Relaxed point defects in Hf4BN3 (Pm-3m)

Each is one defect in a periodic cell, named by the atoms that it adds and removes. Nearby atoms may have rearranged, and its site needn't be the most stable one. Unless it was free, the lattice is the bulk crystal's, which may come from another functional.

Hg in place of one Hf atom (B9Hf35HgN27), relaxed in r2SCAN:
72
Lattice="0 -4.592 -9.184 -9.184 0 4.592 -4.592 9.184 0" pbc="T T T"
N -4.588 -4.59 -6.887
Hf -4.588 -2.303 -6.879
B -2.286 -2.301 -6.893
Hf -6.884 0.002 -6.887
N -4.585 -0.001 -6.885
Hf -2.3 0.002 -6.895
B -6.877 2.305 -6.891
Hf -4.589 2.291 -6.89
Hf -6.88 4.594 -6.892
N -4.583 4.599 -6.735
Hg -9.18 -4.59 -4.591
Hf -6.878 -2.297 -4.59
N -4.586 -2.292 -4.595
Hf -2.284 -2.287 -4.591
N -9.185 -2.143 -4.596
N -11.476 0.002 -4.591
N -6.882 -0.013 -4.608
Hf -4.62 0.033 -4.56
N -2.294 -0.002 -4.593
Hf -9.138 0.072 -4.561
Hf -11.482 2.302 -4.591
N -9.196 2.321 -4.606
Hf -6.871 2.305 -4.586
N -4.572 2.296 -4.606
N -11.326 4.6 -4.596
N -6.861 4.609 -4.606
Hf -9.111 4.565 -4.549
Hf -4.618 4.552 -4.521
Hf -9.181 -2.299 -2.299
B -6.892 -2.299 -2.303
Hf -4.589 -2.294 -2.295
N -9.196 -0.013 -2.318
Hf -6.891 0.006 -2.308
N -4.573 -0.015 -2.297
Hf -2.289 0.002 -2.302
B -11.481 2.306 -2.302
Hf -9.176 2.312 -2.302
B -6.885 2.297 -2.294
Hf -4.593 2.285 -2.288
B -2.288 2.29 -2.287
Hf -11.48 4.594 -2.288
N -9.196 4.611 -2.292
Hf -6.878 4.59 -2.281
N -4.574 4.609 -2.271
B -6.878 6.894 -2.287
Hf -4.589 6.895 -2.291
Hf -9.151 0.044 -0.068
N -9.181 -2.294 0.002
N -6.908 -0.013 0.017
Hf -4.658 0.031 -0.041
N -2.444 -0.004 0.006
Hf -11.477 2.298 0.001
N -9.197 2.301 0.017
Hf -6.897 2.292 -0.003
N -4.573 2.274 0.016
Hf -2.288 2.294 0.001
Hf -4.631 4.524 -0.028
N -11.474 4.598 0.004
Hf -9.15 4.563 -0.03
N -6.887 4.609 0.018
N -4.584 6.738 0.007
Hf -11.485 6.883 0.002
N -9.183 6.888 0.005
Hf -6.892 6.893 0.001
N -9.186 -0.003 2.146
Hf -6.889 0.002 2.302
Hf -9.18 2.305 2.3
B -6.892 2.29 2.302
Hf -11.469 4.594 2.306
N -9.185 4.596 2.296
B -11.483 6.896 2.304
Hf -9.181 6.899 2.29

Hg in place of one B atom (B8Hf36HgN27), relaxed in r2SCAN:
72
Lattice="0 -4.592 -9.184 -9.184 0 4.592 -4.592 9.184 0" pbc="T T T"
Hf -4.613 -2.3 -6.916
B -2.366 -2.311 -6.894
N -4.604 -0.008 -6.896
Hf -2.324 -0.021 -6.884
B -6.889 2.297 -6.887
Hf -4.604 2.273 -6.88
Hf -6.914 4.578 -6.886
N -4.616 4.569 -6.883
Hf -6.895 -2.292 -4.812
N -9.207 -2.301 -4.616
N -4.586 -2.296 -4.61
Hf -2.296 -2.296 -4.592
Hf -9.162 -0.03 -4.56
N -6.893 0.024 -4.615
Hf -4.622 -0.032 -4.57
N -2.294 -0.004 -4.586
Hf -11.476 2.268 -4.571
N -9.178 2.298 -4.588
Hf -6.89 2.322 -4.606
N -4.592 2.296 -4.592
Hf -2.294 2.27 -4.578
Hf -13.744 4.614 -4.562
N -11.48 4.574 -4.598
Hf -9.216 4.624 -4.56
N -6.89 4.596 -4.598
Hf -4.562 4.624 -4.614
N -4.598 6.888 -4.574
Hf -9.404 -2.303 -2.3
Hg -6.888 -2.296 -2.296
N -9.202 0.006 -2.296
N -4.568 0.023 -2.301
Hf -2.27 0.014 -2.298
Hf -6.884 0.22 -2.303
B -11.486 2.226 -2.281
Hf -9.184 2.296 -2.296
Hf -4.58 2.319 -2.304
B -2.295 2.295 -2.297
B -6.882 2.366 -2.311
Hf -11.484 4.372 -2.289
N -9.166 4.586 -2.296
Hf -6.86 4.613 -2.3
N -4.58 4.6 -2.288
Hf -8.964 6.895 -2.292
B -6.818 6.903 -2.29
Hf -4.571 6.892 -2.268
Hf -9.152 -0.032 -0.032
N -6.888 0.018 0.006
Hf -4.624 -0.022 -0.03
N -2.296 0 0
N -9.19 2.294 -0.004
Hf -6.892 2.324 -0.021
N -4.6 2.304 -0.012
Hf -2.319 2.288 -0.012
N -11.475 4.568 0.023
Hf -9.206 4.622 -0.032
N -6.88 4.604 -0.008
Hf -4.592 4.592 0
N -2.304 4.58 0.008
N -9.161 6.893 0.024
Hf -6.865 6.896 0.012
N -4.584 6.88 0.012
Hf -11.473 6.884 0.22
B -6.903 2.302 2.226
N -9.181 0.006 2.294
Hf -6.888 0 2.296
Hf -9.198 2.294 2.27
Hf -11.472 4.58 2.319
N -9.184 4.592 2.296
Hf -6.896 4.604 2.273
Hf -9.17 6.89 2.322
N -9.188 9.178 2.298
B -11.465 6.882 2.366

Hg in place of one N atom (B9Hf36HgN26), relaxed in r2SCAN:
72
Lattice="0 -4.592 -9.184 -9.184 0 4.592 -4.592 9.184 0" pbc="T T T"
Hf -4.596 -2.303 -6.875
B -2.294 -2.295 -6.886
N -4.588 0.002 -6.887
Hf -2.288 -0.007 -6.853
B -6.884 2.299 -6.888
Hf -4.581 2.307 -6.899
Hf -6.885 4.594 -6.887
N -4.606 4.59 -6.851
N -9.22 -2.263 -4.593
Hf -2.254 -2.269 -4.593
N -4.557 -2.248 -4.591
Hf -6.883 -2.023 -4.596
Hf -9.18 0.002 -4.591
Hf -4.549 0.006 -4.617
N -2.298 0.008 -4.586
N -6.868 0.08 -4.595
Hf -11.479 2.028 -4.586
N -9.142 2.267 -4.589
Hf -6.854 2.284 -4.592
N -4.573 2.299 -4.579
Hf -2.28 2.263 -4.583
Hg -11.476 4.595 -4.591
Hf -8.891 4.62 -4.617
N -6.783 4.593 -4.573
Hf -4.617 4.611 -4.592
Hf -9.174 -2.307 -2.317
B -6.881 -2.297 -2.308
N -9.178 0.003 -2.303
Hf -6.885 0.011 -2.268
N -4.599 0.012 -2.31
Hf -2.315 -0.002 -2.314
B -11.473 2.3 -2.296
Hf -9.182 2.314 -2.31
B -6.881 2.303 -2.298
Hf -4.588 2.298 -2.294
B -2.296 2.293 -2.292
N -9.141 4.595 -2.25
Hf -6.862 4.598 -2.276
N -4.578 4.584 -2.28
Hf -9.184 6.875 -2.316
B -6.885 6.89 -2.295
Hf -4.584 6.905 -2.274
Hf -11.459 4.589 -2.025
N -6.895 0.012 -0.076
N -9.169 -2.289 0.003
Hf -9.224 -0.013 -0.021
Hf -4.56 -0.016 0.002
N -2.394 0.004 -0.016
Hf -0.287 -0.026 0.028
N -9.181 2.298 0.001
Hf -6.897 2.333 -0.006
N -4.604 2.297 -0.01
Hf -2.323 2.312 0.003
N -2.308 4.516 0.005
Hf -9.136 4.609 0.024
N -6.879 4.588 -0.004
Hf -4.63 4.591 0.027
N -4.619 6.845 0.002
Hf -11.477 6.89 0.001
N -9.193 6.885 -0.001
Hf -6.923 6.865 0.003
N -11.466 4.584 0.078
Hf -6.902 0.006 2.028
N -9.22 0.001 2.254
N -4.572 0.006 2.261
Hf -9.179 2.281 2.313
B -6.888 2.296 2.298
Hf -11.476 4.585 2.271
N -9.184 4.592 2.306
Hf -6.889 4.603 2.264
B -11.48 6.894 2.31
Hf -9.187 6.904 2.319

P in place of one Hf atom (B9Hf35N27P), relaxed in r2SCAN:
72
Lattice="0 -4.592 -9.184 -9.184 0 4.592 -4.592 9.184 0" pbc="T T T"
N -4.559 -4.582 -6.895
Hf -4.544 -2.308 -6.889
B -2.028 -2.289 -6.872
N -4.576 -0.033 -6.897
Hf -2.314 0.003 -6.879
Hf -4.59 2.239 -6.908
B -6.888 2.283 -6.891
N -4.593 4.474 -6.884
Hf -6.823 4.564 -6.885
N -9.176 -2.281 -4.699
Hf -9.18 -4.542 -4.581
Hf -6.927 -2.297 -4.613
N -4.6 -2.295 -4.588
Hf -2.329 -2.291 -4.575
N -11.462 -0.01 -4.585
Hf -9.183 -0.035 -4.646
N -6.899 -0.013 -4.589
Hf -4.594 0.002 -4.578
N -2.293 -0.007 -4.594
Hf -11.457 2.291 -4.589
N -9.182 2.28 -4.593
Hf -6.898 2.284 -4.59
N -4.595 2.285 -4.602
Hf -2.308 2.294 -4.601
Hf -4.589 4.534 -4.609
N -11.489 4.6 -4.581
Hf -9.19 4.586 -4.595
N -6.878 4.599 -4.602
B -7.135 -2.28 -2.284
Hf -6.851 0.014 -2.288
N -4.604 -0.017 -2.29
Hf -2.303 0.001 -2.296
B -11.469 2.282 -2.301
B -6.893 2.295 -2.296
Hf -4.588 2.305 -2.297
B -2.293 2.298 -2.304
Hf -9.185 2.367 -2.292
Hf -11.559 4.57 -2.299
N -9.206 4.602 -2.296
Hf -6.859 4.599 -2.311
N -4.595 4.604 -2.309
Hf -9.224 6.862 -2.299
B -6.909 6.89 -2.297
N -9.177 -0.185 -2.221
Hf -4.599 6.9 -2.231
P -9.181 -1.946 -1.941
N -9.184 -2.215 -0.177
N -6.882 0.004 0.001
Hf -4.571 0.023 0.005
N -2.279 0.004 0.013
N -9.175 2.318 -0.018
Hf -6.869 2.301 -0.01
N -4.555 2.291 0.018
Hf -2.234 2.296 -0.026
N -11.498 4.609 -0.019
Hf -9.198 4.573 -0.001
N -6.88 4.596 -0.007
Hf -4.57 4.562 -0.027
Hf -11.447 6.901 0.016
N -9.194 6.889 -0.008
Hf -6.902 6.879 -0.001
N -4.593 6.88 -0.01
Hf -9.184 0.094 0.082
Hf -9.171 2.314 2.248
N -9.18 0.007 2.321
Hf -6.884 0.002 2.301
B -6.846 2.296 2.289
Hf -11.495 4.596 2.281
N -9.176 4.599 2.29
Hf -6.873 4.582 2.286
B -11.487 6.894 2.292
Hf -9.182 6.887 2.304

P in place of one B atom (B8Hf36N27P), relaxed in r2SCAN:
72
Lattice="0 -4.592 -9.184 -9.184 0 4.592 -4.592 9.184 0" pbc="T T T"
N -2.296 -0.003 -9.179
Hf -4.6 -2.294 -6.896
B -2.329 -2.302 -6.889
N -4.594 -0.001 -6.89
Hf -2.302 -0.01 -6.887
B -6.884 2.298 -6.887
Hf -4.593 2.29 -6.887
Hf -6.892 4.589 -6.888
N -4.591 4.591 -6.887
Hf -6.885 -2.293 -4.706
N -9.184 -2.294 -4.593
N -4.59 -2.293 -4.593
Hf -2.292 -2.294 -4.591
Hf -9.186 0.01 -4.602
N -6.884 0.004 -4.594
Hf -4.582 0.013 -4.596
N -2.294 -0.002 -4.591
Hf -11.477 2.289 -4.579
N -9.181 2.296 -4.587
Hf -6.883 2.306 -4.596
N -4.588 2.298 -4.591
Hf -2.294 2.29 -4.585
N -11.477 4.591 -4.589
Hf -9.17 4.584 -4.6
N -6.884 4.598 -4.591
Hf -4.597 4.583 -4.583
Hf -9.296 -2.294 -2.296
P -6.885 -2.294 -2.295
N -9.183 0 -2.295
N -4.587 0.005 -2.294
Hf -2.284 0.007 -2.294
Hf -6.884 0.117 -2.295
B -11.479 2.261 -2.287
Hf -9.181 2.298 -2.295
B -6.883 2.335 -2.302
Hf -4.584 2.306 -2.294
B -2.292 2.298 -2.295
Hf -11.479 4.479 -2.295
N -9.179 4.595 -2.294
Hf -6.875 4.606 -2.295
N -4.583 4.597 -2.291
Hf -9.066 6.89 -2.294
B -6.848 6.898 -2.293
Hf -4.577 6.89 -2.285
Hf -9.19 0.012 0.012
N -6.883 0.004 0
Hf -4.577 0.008 0.008
N -2.293 0.002 0.002
Hf -0.008 -0.005 -0.008
N -9.181 2.299 -0.003
Hf -6.885 2.308 -0.01
N -4.591 2.301 -0.004
Hf -2.301 2.299 -0.003
N -11.476 4.592 0.004
Hf -9.173 4.587 0.012
N -6.881 4.599 -0.002
Hf -4.59 4.594 0
N -13.771 6.89 0.003
N -9.178 6.89 0.003
Hf -6.876 6.889 0.006
N -4.585 6.886 0.007
Hf -11.477 6.888 0.116
N -9.177 0.002 2.298
Hf -6.885 0.002 2.298
N -4.592 0.002 2.296
Hf -9.186 2.3 2.29
B -6.892 2.3 2.26
Hf -11.477 4.589 2.306
N -9.181 4.594 2.297
Hf -6.884 4.598 2.289
B -11.469 6.888 2.334
Hf -9.175 6.889 2.305

P in place of one N atom (B9Hf36N26P), relaxed in r2SCAN:
72
Lattice="0 -4.592 -9.184 -9.184 0 4.592 -4.592 9.184 0" pbc="T T T"
Hf -4.591 -2.295 -6.889
B -2.297 -2.296 -6.887
N -4.592 0 -6.888
Hf -2.297 -0.008 -6.873
B -6.887 2.296 -6.889
Hf -4.593 2.295 -6.887
Hf -6.888 4.592 -6.888
N -4.604 4.591 -6.863
N -9.203 -2.274 -4.593
N -4.573 -2.267 -4.593
Hf -2.285 -2.287 -4.592
Hf -6.886 -2.166 -4.594
Hf -9.184 0 -4.592
N -6.881 0.04 -4.595
Hf -4.573 0.008 -4.593
N -2.299 0 -4.591
Hf -11.482 2.166 -4.59
N -9.166 2.274 -4.591
Hf -6.876 2.29 -4.592
N -4.585 2.299 -4.59
Hf -2.294 2.284 -4.584
P -11.48 4.592 -4.592
Hf -9.035 4.594 -4.59
N -6.831 4.595 -4.589
Hf -4.615 4.592 -4.582
Hf -9.187 -2.293 -2.296
B -6.887 -2.28 -2.283
Hf -4.589 -2.295 -2.296
N -9.184 0 -2.3
Hf -6.889 0.009 -2.285
N -4.598 0.003 -2.304
Hf -2.306 -0.001 -2.307
B -11.48 2.279 -2.279
Hf -9.18 2.295 -2.294
B -6.886 2.299 -2.298
Hf -4.592 2.296 -2.296
B -2.298 2.293 -2.295
N -9.166 4.593 -2.268
Hf -6.878 4.593 -2.285
N -4.586 4.589 -2.288
B -6.888 6.888 -2.296
Hf -4.595 6.887 -2.296
Hf -11.476 4.591 -2.164
N -9.178 -2.292 0.001
Hf -9.21 0 -0.009
N -6.895 0.004 -0.039
Hf -4.569 0 -0.01
N -2.353 -0.003 -0.003
Hf -0.149 -0.002 -0.002
N -9.184 2.296 0
Hf -6.89 2.308 -0.008
N -4.599 2.293 -0.002
Hf -2.309 2.302 0
N -11.473 4.588 0.039
Hf -9.158 4.592 0.009
N -6.885 4.592 -0.001
Hf -4.611 4.584 0.001
N -2.303 4.552 0.003
Hf -11.48 6.888 0
N -9.19 6.884 -0.001
Hf -6.899 6.879 0
N -4.611 6.859 0
Hf -6.892 0.001 2.164
N -9.202 -0.001 2.268
N -4.58 0.001 2.271
Hf -9.188 2.297 2.294
B -6.888 2.313 2.279
Hf -11.48 4.583 2.285
N -9.184 4.592 2.3
Hf -6.887 4.6 2.281
B -11.481 6.872 2.283
Hf -9.182 6.885 2.296

Ta in place of one Hf atom (B9Hf35N27Ta), relaxed in r2SCAN:
72
Lattice="0 -4.592 -9.184 -9.184 0 4.592 -4.592 9.184 0" pbc="T T T"
Hf -4.576 -2.292 -6.889
B -2.254 -2.293 -6.886
N -4.585 0.013 -6.882
Hf -2.285 0.001 -6.886
B -6.885 2.299 -6.887
Hf -4.588 2.299 -6.889
N -9.178 4.59 -6.884
Hf -6.877 4.595 -6.889
N -4.589 4.596 -6.885
Hf -9.179 -4.563 -4.558
N -9.179 -2.297 -4.59
Hf -6.891 -2.294 -4.59
N -4.589 -2.294 -4.591
Hf -2.286 -2.295 -4.591
N -11.473 0.001 -4.59
Hf -9.18 -0.027 -4.561
N -6.887 0.002 -4.588
Hf -4.588 -0.016 -4.594
N -2.288 0.001 -4.59
Hf -11.476 2.296 -4.593
N -9.18 2.297 -4.593
Hf -6.884 2.298 -4.591
N -4.589 2.3 -4.589
N -11.481 4.595 -4.591
Hf -9.181 4.612 -4.587
N -6.882 4.594 -4.594
Hf -4.589 4.623 -4.621
Ta -9.181 -2.294 -2.294
B -6.923 -2.295 -2.295
Hf -4.602 -2.296 -2.293
N -9.18 0.001 -2.297
Hf -6.892 0.001 -2.292
N -4.591 0.006 -2.298
Hf -2.292 0.001 -2.292
B -11.477 2.298 -2.295
Hf -9.181 2.297 -2.293
B -6.884 2.297 -2.295
Hf -4.588 2.3 -2.292
B -2.292 2.298 -2.294
Hf -11.484 4.594 -2.295
N -9.184 4.583 -2.299
Hf -6.885 4.594 -2.291
N -4.589 4.594 -2.3
B -6.891 6.89 -2.296
Hf -4.591 6.889 -2.296
N -9.183 -2.292 0.001
Hf -9.182 -0.026 -0.031
N -6.889 0 0
Hf -4.588 0.002 0.002
N -2.288 0.004 0.002
Hf -11.477 2.299 0.004
N -9.181 2.291 0.01
Hf -6.885 2.302 0.004
N -4.585 2.292 -0.003
Hf -2.283 2.302 0.003
N -11.48 4.595 0
Hf -9.186 4.603 -0.01
N -6.885 4.594 0.001
Hf -4.584 4.586 0.012
Hf -11.486 6.886 -0.001
N -9.184 6.896 0.005
Hf -6.884 6.885 -0.001
N -4.589 6.897 -0.008
N -9.18 0.002 2.297
Hf -6.885 0.003 2.295
Hf -9.179 2.299 2.298
B -6.878 2.298 2.298
Hf -11.477 4.594 2.297
N -9.18 4.594 2.303
Hf -6.884 4.594 2.294
B -11.477 6.89 2.297
Hf -9.181 6.888 2.295

Ta in place of one B atom (B8Hf36N27Ta), relaxed in r2SCAN:
72
Lattice="0 -4.592 -9.184 -9.184 0 4.592 -4.592 9.184 0" pbc="T T T"
N -2.314 -0.007 -9.148
Hf -4.589 -2.316 -6.902
B -2.27 -2.295 -6.911
N -4.601 -0.004 -6.881
Hf -2.294 0.008 -6.891
B -6.9 2.306 -6.92
Hf -4.603 2.296 -6.895
Hf -6.881 4.591 -6.932
N -4.591 4.596 -6.887
N -4.522 -2.312 -4.676
N -6.921 0.072 -4.685
Hf -9.182 4.576 -4.654
Hf -9.172 -4.567 -4.58
N -9.186 -2.292 -4.598
Hf -6.878 -2.286 -4.574
Hf -2.216 -2.311 -4.635
Hf -9.225 0.002 -4.636
Hf -4.61 -0.014 -4.576
N -2.288 -0.011 -4.604
N -9.201 2.311 -4.605
N -4.595 2.279 -4.598
Hf -2.306 2.288 -4.577
Hf -6.883 2.375 -4.644
N -11.478 4.601 -4.581
N -6.873 4.602 -4.627
Hf -4.602 4.555 -4.593
Hf -11.492 2.315 -4.54
N -4.629 6.859 -4.525
Hf -7.103 0.305 -2.526
Hf -8.891 6.7 -2.507
Hf -9.151 -2.284 -2.306
N -4.643 -0.061 -2.336
Hf -2.265 -0.017 -2.301
N -9.266 0.076 -2.324
B -11.499 2.328 -2.269
Hf -4.603 2.288 -2.294
B -2.304 2.259 -2.284
Hf -9.218 2.377 -2.308
B -6.9 2.399 -2.318
Hf -11.482 4.637 -2.287
N -9.12 4.554 -2.327
Hf -6.812 4.596 -2.291
N -4.581 4.566 -2.266
B -6.784 6.882 -2.312
Hf -4.577 6.884 -2.206
Ta -6.476 -1.844 -1.864
N -6.908 -0.056 -0.059
Hf -9.134 -0.013 -0.014
Hf -4.648 -0.047 -0.045
N -2.308 -0.017 -0.017
N -9.194 2.296 -0.001
Hf -6.897 2.309 -0.012
N -4.602 2.271 -0.012
Hf -2.306 2.263 -0.006
Hf -9.197 4.618 0.014
N -6.889 4.589 -0.006
Hf -4.593 4.561 0.02
N -9.234 6.857 -0.048
Hf -6.878 6.884 -0.011
N -4.595 6.883 0.034
N -11.497 4.509 0.076
Hf -11.652 6.672 0.312
N -9.181 -0.006 2.298
Hf -6.902 -0.009 2.319
N -4.596 -0.008 2.259
Hf -9.184 2.28 2.296
B -6.882 2.288 2.298
N -9.187 4.579 2.283
Hf -6.901 4.591 2.29
Hf -9.191 6.895 2.312
Hf -11.487 4.539 2.385
B -11.482 6.863 2.422

Ta in place of one N atom (B9Hf36N26Ta), relaxed in r2SCAN:
72
Lattice="0 -4.592 -9.184 -9.184 0 4.592 -4.592 9.184 0" pbc="T T T"
N -2.315 -0.005 -9.167
Hf -6.804 4.59 -6.982
Hf -4.619 -2.316 -6.858
B -2.307 -2.302 -6.895
N -4.602 -0.017 -6.9
Hf -2.317 0.001 -6.882
Hf -4.608 2.249 -6.885
B -6.881 2.296 -6.911
N -4.659 4.589 -6.83
Hf -8.766 4.328 -4.946
Hf -7.108 -1.972 -4.661
N -4.617 -2.337 -4.603
Hf -2.283 -2.283 -4.591
N -0.02 -2.277 -4.576
N -9.267 -2.238 -4.602
Hf -4.592 -0.018 -4.595
N -2.297 -0.016 -4.578
Hf -9.247 0.064 -4.605
N -6.884 0.109 -4.602
N -9.104 2.199 -4.639
Hf -6.807 2.245 -4.595
Hf -2.311 2.223 -4.568
Hf -11.493 2.256 -4.599
N -4.587 2.273 -4.566
Hf -13.683 4.603 -4.602
N -6.722 4.61 -4.566
Hf -4.62 4.602 -4.495
Ta -10.848 4.961 -4.119
B -6.912 -2.36 -2.355
Hf -9.214 -2.254 -2.278
N -9.208 0.021 -2.298
Hf -6.908 -0.003 -2.283
N -4.601 -0.015 -2.311
Hf -2.296 -0.008 -2.286
B -11.501 2.288 -2.274
B -6.902 2.292 -2.302
Hf -4.599 2.267 -2.278
B -2.31 2.284 -2.285
Hf -9.214 2.367 -2.323
N -9.209 4.599 -2.299
Hf -6.87 4.591 -2.285
N -4.599 4.589 -2.251
Hf -9.204 6.856 -2.323
B -6.895 6.885 -2.301
Hf -4.587 6.911 -2.278
Hf -11.743 4.538 -1.914
Hf -9.188 0.001 -0.004
N -6.896 0.006 -0.01
Hf -4.615 -0.014 -0.021
N -2.288 -0.001 -0.026
N -9.201 2.297 -0.017
Hf -6.901 2.29 -0.01
N -4.607 2.286 0.002
Hf -2.311 2.29 -0.001
Hf -9.191 4.593 0.009
N -6.899 4.594 -0.024
Hf -4.604 4.583 -0.001
Hf -11.507 6.928 0.002
N -9.19 6.877 -0.041
Hf -6.878 6.891 -0.018
N -4.605 6.868 0.007
N -11.457 4.577 0.156
N -4.541 -0.023 2.132
Hf -6.886 4.606 2.226
Hf -9.186 6.829 2.212
N -9.203 0.011 2.284
Hf -6.887 0.003 2.271
Hf -9.212 2.313 2.26
B -6.916 2.323 2.264
Hf -11.508 4.59 2.311
N -9.208 4.587 2.28
B -11.478 6.883 2.287

Ir in place of one Hf atom (B9Hf35IrN27), relaxed in r2SCAN:
72
Lattice="0 -4.592 -9.184 -9.184 0 4.592 -4.592 9.184 0" pbc="T T T"
Hf -4.524 -2.3 -6.89
B -2.151 -2.292 -6.871
N -4.563 -0.026 -6.887
Hf -2.242 -0.004 -6.897
Hf -4.586 2.22 -6.893
B -6.891 2.279 -6.895
N -4.594 4.413 -6.937
N -9.166 4.585 -6.882
Hf -6.826 4.574 -6.905
N -9.178 -2.34 -4.764
Hf -4.591 4.609 -4.682
Hf -6.932 -2.302 -4.614
N -4.59 -2.295 -4.582
Hf -2.271 -2.304 -4.578
Hf -9.171 -0.066 -4.599
N -11.46 -0.01 -4.592
N -6.893 -0.007 -4.584
Hf -4.597 -0.038 -4.61
N -2.292 0.002 -4.574
Hf -11.471 2.294 -4.595
N -9.181 2.307 -4.606
Hf -6.883 2.297 -4.603
N -4.591 2.283 -4.59
Hf -2.308 2.301 -4.605
N -11.484 4.588 -4.6
Hf -9.183 4.631 -4.616
N -6.878 4.598 -4.593
Hf -9.186 -4.54 -4.54
N -4.599 6.791 -4.397
N -9.175 0.181 -2.421
B -7.022 -2.276 -2.281
Hf -4.655 -2.287 -2.287
Hf -6.919 0.01 -2.303
N -4.61 0.005 -2.306
Hf -2.291 -0.003 -2.288
B -11.478 2.297 -2.307
Hf -9.183 2.343 -2.311
B -6.875 2.309 -2.309
Hf -4.585 2.29 -2.293
B -2.294 2.291 -2.311
Hf -11.548 4.584 -2.315
N -9.203 4.6 -2.316
Hf -6.876 4.593 -2.29
N -4.589 4.58 -2.291
B -6.92 6.885 -2.282
Hf -4.599 6.872 -2.251
Ir -9.172 -1.846 -1.803
Hf -9.182 0.03 0.019
N -6.879 0.016 0.011
Hf -4.576 0.005 0.022
N -2.283 -0.009 -0.008
N -9.177 2.287 -0.03
Hf -6.875 2.303 -0.008
N -4.563 2.284 -0.008
Hf -2.231 2.288 -0.014
Hf -4.574 4.547 0.032
N -11.494 4.603 -0.012
Hf -9.2 4.613 -0.012
N -6.884 4.587 -0.015
Hf -11.505 6.876 0.01
N -9.204 6.893 -0.001
Hf -6.892 6.872 0.003
N -4.591 6.86 -0.005
Hf -9.171 2.312 2.238
N -9.181 -0.004 2.277
Hf -6.893 0.002 2.297
B -6.853 2.292 2.285
Hf -11.481 4.583 2.296
N -9.183 4.589 2.284
Hf -6.889 4.575 2.281
B -11.473 6.886 2.307
Hf -9.181 6.892 2.291

Ir in place of one B atom (B8Hf36IrN27), relaxed in r2SCAN:
72
Lattice="0 -4.592 -9.184 -9.184 0 4.592 -4.592 9.184 0" pbc="T T T"
N -2.307 -0.009 -9.175
Hf -4.61 -2.298 -6.913
B -2.338 -2.309 -6.892
N -4.601 -0.009 -6.899
Hf -2.321 -0.018 -6.886
B -6.889 2.297 -6.887
Hf -4.602 2.274 -6.879
Hf -6.918 4.583 -6.89
N -4.614 4.571 -6.886
Hf -6.892 -2.293 -4.747
Hf -9.165 -4.58 -4.575
N -9.205 -2.298 -4.614
N -4.585 -2.293 -4.613
Hf -2.296 -2.296 -4.592
Hf -9.172 -0.017 -4.573
N -6.89 0.022 -4.613
Hf -4.609 -0.019 -4.58
N -2.297 -0.003 -4.59
Hf -11.478 2.271 -4.575
N -9.182 2.295 -4.589
Hf -6.886 2.326 -4.601
N -4.592 2.296 -4.592
Hf -2.298 2.266 -4.583
N -11.484 4.571 -4.599
Hf -9.203 4.611 -4.573
N -6.887 4.595 -4.594
Hf -4.575 4.611 -4.604
N -4.599 6.885 -4.571
Hf -9.339 -2.3 -2.299
Ir -6.888 -2.296 -2.296
N -9.205 0.007 -2.299
N -4.57 0.021 -2.298
Hf -2.266 0.009 -2.294
Hf -6.885 0.155 -2.3
B -11.484 2.254 -2.283
Hf -9.184 2.296 -2.296
B -6.884 2.338 -2.309
Hf -4.582 2.318 -2.305
B -2.295 2.295 -2.297
Hf -11.483 4.437 -2.292
N -9.163 4.585 -2.293
Hf -6.863 4.61 -2.298
N -4.583 4.601 -2.285
Hf -9.029 6.892 -2.293
B -6.846 6.901 -2.292
Hf -4.575 6.891 -2.271
Hf -9.165 -0.019 -0.019
N -6.885 0.021 0.007
Hf -4.611 -0.012 -0.017
N -2.296 0 0
N -9.186 2.297 -0.003
Hf -6.891 2.321 -0.018
N -4.601 2.307 -0.009
Hf -2.318 2.287 -0.01
N -11.478 4.57 0.021
Hf -9.196 4.609 -0.019
N -6.877 4.601 -0.009
Hf -4.592 4.592 0
N -9.163 6.89 0.022
Hf -6.866 6.897 0.01
N -4.583 6.877 0.009
Hf -11.476 6.885 0.155
N -9.181 0.002 2.297
Hf -6.888 0 2.296
N -4.595 -0.002 2.295
Hf -9.193 2.298 2.266
B -6.901 2.3 2.254
Hf -11.471 4.582 2.318
N -9.184 4.592 2.296
Hf -6.897 4.602 2.274
B -11.467 6.884 2.338
Hf -9.175 6.886 2.326

Ir in place of one N atom (B9Hf36IrN26), relaxed in r2SCAN:
72
Lattice="0 -4.592 -9.184 -9.184 0 4.592 -4.592 9.184 0" pbc="T T T"
Hf -4.592 -2.295 -6.884
B -2.294 -2.297 -6.885
N -4.589 0.002 -6.887
Hf -2.296 -0.006 -6.858
B -6.883 2.3 -6.889
Hf -4.585 2.299 -6.89
Hf -6.885 4.594 -6.887
N -4.62 4.594 -6.843
N -9.224 -2.259 -4.592
Hf -2.272 -2.272 -4.592
N -4.549 -2.246 -4.59
Hf -6.875 -2.101 -4.594
Hf -9.182 0.002 -4.591
Hf -4.561 0.01 -4.598
N -2.291 -0.002 -4.587
N -6.877 0.054 -4.597
Hf -11.486 2.108 -4.588
N -9.138 2.265 -4.589
Hf -6.86 2.28 -4.592
N -4.582 2.305 -4.582
Hf -2.291 2.272 -4.583
Ir -11.477 4.596 -4.589
Hf -8.996 4.593 -4.591
N -6.831 4.598 -4.585
Hf -4.602 4.603 -4.582
Hf -9.175 -2.291 -2.302
B -6.885 -2.275 -2.284
N -9.181 0.004 -2.305
Hf -6.879 0.011 -2.27
N -4.595 0.01 -2.307
Hf -2.312 0 -2.313
B -11.474 2.277 -2.274
Hf -9.181 2.298 -2.297
B -6.881 2.305 -2.298
Hf -4.589 2.298 -2.294
B -2.296 2.291 -2.292
Hf -6.866 4.596 -2.276
N -4.583 4.586 -2.283
Hf -9.185 6.885 -2.299
B -6.885 6.89 -2.295
Hf -4.584 6.894 -2.29
N -9.139 4.593 -2.25
Hf -11.476 4.593 -2.102
N -9.18 -2.292 0.004
Hf -9.203 -0.005 -0.01
N -6.893 0.014 -0.048
Hf -4.574 -0.008 -0.008
N -2.347 -0.002 -0.004
Hf -0.182 0.001 0.001
N -9.18 2.298 0.001
Hf -6.886 2.323 -0.006
N -4.596 2.291 -0.007
Hf -2.317 2.316 0.002
N -2.3 4.543 0.007
Hf -9.159 4.601 0.013
N -6.886 4.597 -0.002
Hf -4.614 4.587 0.008
N -4.628 6.843 0
Hf -11.477 6.89 0.001
N -9.182 6.888 -0.002
Hf -6.905 6.868 0.002
N -11.469 4.581 0.051
Hf -6.886 0.002 2.107
N -9.221 0.003 2.252
N -4.558 0.002 2.254
Hf -9.18 2.298 2.3
B -6.887 2.318 2.277
Hf -11.482 4.585 2.273
N -9.18 4.592 2.307
Hf -6.881 4.602 2.268
B -11.477 6.87 2.285
Hf -9.185 6.887 2.304
